Relaxed structures: In0.3125Al0.6875As/In0.5625Al0.4375As0.4375P0.5625 on InAs0.4375P0.5625(110)

Each layer is strained to the substrate's lattice, and an alloy is one quasirandom cell.

Bulk In0.3125Al0.6875As, strained in its (110) plane (11 Al, 16 As and 5 In atoms), relaxed in r2SCAN+rVV10:
32
Lattice="8.4471 0 0 0 11.946 0 0 0 8.0489" pbc="T T T"
As 2.108 10.381 0.915
As 6.321 4.503 0.993
Al 4.25 5.953 1
Al 8.416 5.961 1
As 6.335 10.267 1.018
In 4.257 11.918 1.017
In 8.41 11.921 1.019
As 2.121 4.611 1.095
As 0.005 1.696 3.021
Al 6.324 3.047 3.033
Al 2.126 3.061 3.033
As 4.335 7.369 3.02
As 8.335 7.392 3.031
In 2.127 8.853 3.04
Al 6.318 8.861 3.037
As 4.224 1.606 3.11
As 2.114 4.63 4.941
As 6.332 4.523 5.045
Al 4.252 5.955 5.036
Al 8.418 5.956 5.035
As 6.233 10.362 5.016
Al 4.257 11.94 5.024
In 8.416 11.918 5.02
As 2.215 10.475 5.12
As 4.34 1.531 6.952
As 8.336 1.62 7.043
In 2.132 3.03 7.031
Al 6.32 3.038 7.03
As 4.222 7.438 7.04
As 0.001 7.46 7.027
Al 2.129 8.884 7.02
Al 6.318 8.867 7.023

Bulk In0.5625Al0.4375As0.4375P0.5625, strained in its (110) plane (7 Al, 7 As, 9 In and 9 P atoms), relaxed in r2SCAN+rVV10:
32
Lattice="8.4471 0 0 0 11.946 0 0 0 8.0222" pbc="T T T"
As 2.117 4.384 0.885
In 4.179 6.064 0.923
P 6.43 10.497 0.879
Al 8.433 11.879 0.913
As 6.319 4.509 0.995
In 0.035 5.995 0.965
As 2.011 10.388 0.989
In 4.225 11.929 0.963
As 8.439 1.273 3.023
P 4.233 1.474 3.039
As 4.124 7.625 3.034
In 6.399 9.035 3.025
In 2.102 2.916 3.068
In 6.347 2.933 3.08
As 0.114 7.465 3.131
Al 2.061 9.011 3.077
P 6.439 4.59 5.037
P 2.017 10.41 5.034
In 4.192 11.866 5.046
P 2.007 4.472 5.137
Al 0.023 5.92 5.065
In 4.202 5.971 5.089
P 6.427 10.515 5.134
Al 0.025 11.834 5.094
As 8.441 7.591 6.903
P 0.109 1.387 6.994
P 4.117 1.585 6.978
Al 2.072 2.889 6.954
In 6.381 2.893 6.961
P 4.234 7.732 6.986
Al 2.12 8.972 6.957
Al 6.334 9.027 6.996

A superlattice of the two layers (36 Al, 46 As, 28 In and 18 P atoms), relaxed in r2SCAN:
128
Lattice="8.4471 0 0 0 11.946 0 0 0 32.1422" pbc="T T T"
In 0.001 0.029 0.918
As 2.118 4.531 0.945
As 2.115 10.396 0.877
In 4.217 0.049 0.991
Al 4.221 6.005 0.954
Al 8.442 5.957 1.019
As 6.33 10.358 1.001
As 6.32 4.584 1.068
As -0.001 1.731 2.951
Al 2.13 3.095 2.978
Al 6.316 3.087 3.047
As 4.326 7.392 2.995
As 8.344 7.429 3.015
In 2.131 8.888 3.019
Al 6.314 8.903 2.999
As 4.223 1.643 3.108
As 2.111 4.665 4.892
Al 4.258 0.023 5.006
In 8.412 0.006 4.965
As 6.336 4.559 5.05
Al 4.251 5.986 5.012
Al 8.419 5.997 5.015
As 6.232 10.389 4.989
As 2.214 10.513 5.097
As 4.342 1.562 6.93
As 8.337 1.64 7.012
In 2.13 3.057 6.985
Al 6.324 3.067 7.018
As 0.004 7.5 6.999
As 4.221 7.477 7.01
Al 2.128 8.923 7.001
Al 6.32 8.901 6.996
In 4.256 0.006 9.045
As 6.325 4.54 9.017
Al 4.25 5.982 9.007
Al 8.42 5.993 9.004
As 6.336 10.301 9.04
As 2.11 10.409 8.958
In 8.415 0.013 9.061
As 2.12 4.643 9.1
As 4.337 7.382 11.029
As 8.339 7.411 11.029
Al 6.321 8.879 11.048
As 0.007 1.745 11.072
As 4.224 1.662 11.123
Al 2.128 3.115 11.054
Al 6.327 3.093 11.055
In 2.13 8.873 11.085
Al 4.261 0.027 13.009
As 2.113 4.648 12.999
Al 8.418 5.991 13.037
As 6.236 10.424 12.99
In 8.414 0.016 13.073
As 6.347 4.529 13.091
Al 4.263 5.988 13.059
As 2.216 10.538 13.14
As 4.238 7.611 14.949
As 8.446 7.619 14.915
As 4.344 1.486 14.975
In 2.117 2.935 15.022
Al 6.339 2.974 15.039
Al 6.339 9.017 15.039
Al 2.122 8.985 15.061
As 8.336 1.494 15.241
As 6.326 4.436 17.002
In 0.004 6.011 17.026
P 6.434 10.404 17.007
As 2.118 4.463 17.13
In 4.219 6.027 17.059
As 2.007 10.365 17.127
Al 8.39 11.819 17.119
In 4.261 11.854 17.089
P 4.232 1.44 19.139
In 6.352 2.902 19.142
As 8.432 1.229 19.196
In 2.091 2.874 19.218
As 0.105 7.425 19.239
As 4.129 7.602 19.158
Al 2.054 8.975 19.202
In 6.402 8.987 19.175
P 6.432 4.549 21.118
Al 0.019 5.877 21.178
In 4.197 5.936 21.207
P 2.016 10.37 21.161
In 4.189 11.841 21.164
P 2.004 4.435 21.281
P 6.423 10.484 21.27
Al 0.024 11.796 21.251
As 8.437 7.546 23.025
P 0.107 1.36 23.127
P 4.114 1.554 23.103
Al 2.07 2.86 23.096
In 6.377 2.866 23.064
P 4.231 7.684 23.117
Al 2.121 8.928 23.078
Al 6.328 8.986 23.124
P 6.429 10.459 25.024
Al 8.429 11.841 25.044
As 2.115 4.35 25.052
As 6.319 4.469 25.136
In 0.032 5.965 25.129
In 4.179 6.03 25.091
As 2.008 10.352 25.121
In 4.224 11.891 25.108
As 8.433 1.216 27.146
P 4.234 1.417 27.199
In 2.099 2.859 27.223
In 6.347 2.886 27.223
As 4.127 7.612 27.196
Al 2.061 8.99 27.212
In 6.4 9.022 27.185
As 0.112 7.451 27.297
P 6.434 4.586 29.149
P 2.014 4.467 29.247
Al 0.026 5.893 29.223
In 4.197 5.941 29.234
P 2.018 10.35 29.187
Al 0.027 11.802 29.224
In 4.191 11.836 29.235
P 6.427 10.455 29.335
P 0.111 1.511 30.972
P 4.118 1.635 31.119
Al 2.081 2.974 31.108
In 6.372 2.961 31.119
Al 2.129 8.871 31.089
As 8.446 7.445 31.172
P 4.224 7.56 31.246
Al 6.318 8.887 31.153
